Relaxed crystal structures

AlSeCl7 (P1), relaxed in r2SCAN+rVV10:
{"group": "P1", "cell": {"a": 6.257, "b": 8.141, "c": 9.651, "alpha": 85.5, "beta": 77.42, "gamma": 83.06}, "sites": [["Al", "1a", 0, 0, 0], ["Al", "1a", 0.2617, 0.4317, 0.4374], ["Se", "1a", 0.5825, 0.6006, 0.0083], ["Se", "1a", 0.8029, 0.0383, 0.4824], ["Cl", "1a", 0.0424, 0.2054, 0.8514], ["Cl", "1a", 0.0881, 0.9262, 0.5601], ["Cl", "1a", 0.0864, 0.059, 0.1933], ["Cl", "1a", 0.209, 0.7891, 0.9058], ["Cl", "1a", 0.2734, 0.6359, 0.2784], ["Cl", "1a", 0.3489, 0.5104, 0.6187], ["Cl", "1a", 0.4423, 0.3768, 0.9864], ["Cl", "1a", 0.4714, 0.2214, 0.3442], ["Cl", "1a", 0.5802, 0.0787, 0.6839], ["Cl", "1a", 0.6849, 0.8132, 0.4371], ["Cl", "1a", 0.6634, 0.9412, 0.0492], ["Cl", "1a", 0.7793, 0.6186, 0.7958], ["Cl", "1a", 0.8359, 0.5019, 0.1215], ["Cl", "1a", 0.9237, 0.3753, 0.4852]]}

LiScCl2 (P63/mmc), relaxed in r2SCAN+rVV10:
{"group": "P6_3/mmc", "cell": {"a": 3.429, "c": 13.465}, "sites": [["Li", "2a", 0, 0, 0], ["Sc", "2d", "1/3", "2/3", 0.75], ["Cl", "4f", "1/3", "2/3", 0.1108]]}

Te2Cl (C2/m), relaxed in r2SCAN+rVV10:
{"group": "C2/m", "cell": {"a": 13.247, "b": 3.993, "c": 8.531, "beta": 122.34}, "sites": [["Te", "4i", 0.057, 0, 0.1988], ["Te", "4i", 0.4166, 0, 0.2324], ["Cl", "4i", 0.803, 0, 0.3294]]}

Sc7NCl12 (R-3), relaxed in r2SCAN+rVV10:
{"group": "R-3", "cell": {"a": 12.846, "c": 8.707}, "sites": [["N", "3a", 0, 0, 0], ["Sc", "3b", 0, 0, 0.5], ["Sc", "18f", 0.1591, 0.0438, 0.1441], ["Cl", "18f", 0.1303, 0.181, 0.3327], ["Cl", "18f", 0.3107, 0.2303, 0.0031]]}

YSc6NCl12 (R-3), relaxed in r2SCAN+rVV10:
{"group": "R-3", "cell": {"a": 12.823, "c": 8.984}, "sites": [["N", "3a", 0, 0, 0], ["Y", "3b", 0, 0, 0.5], ["Sc", "18f", 0.1591, 0.0433, 0.1384], ["Cl", "18f", 0.1329, 0.1842, 0.3221], ["Cl", "18f", 0.3122, 0.2304, 0.0038]]}

ScOCl (R-3m), relaxed in r2SCAN+rVV10:
{"group": "R-3m", "cell": {"a": 3.516, "c": 27.248}, "sites": [["Sc", "6c", 0, 0, 0.1177], ["O", "6c", 0, 0, 0.1961], ["Cl", "6c", 0, 0, 0.3893]]}
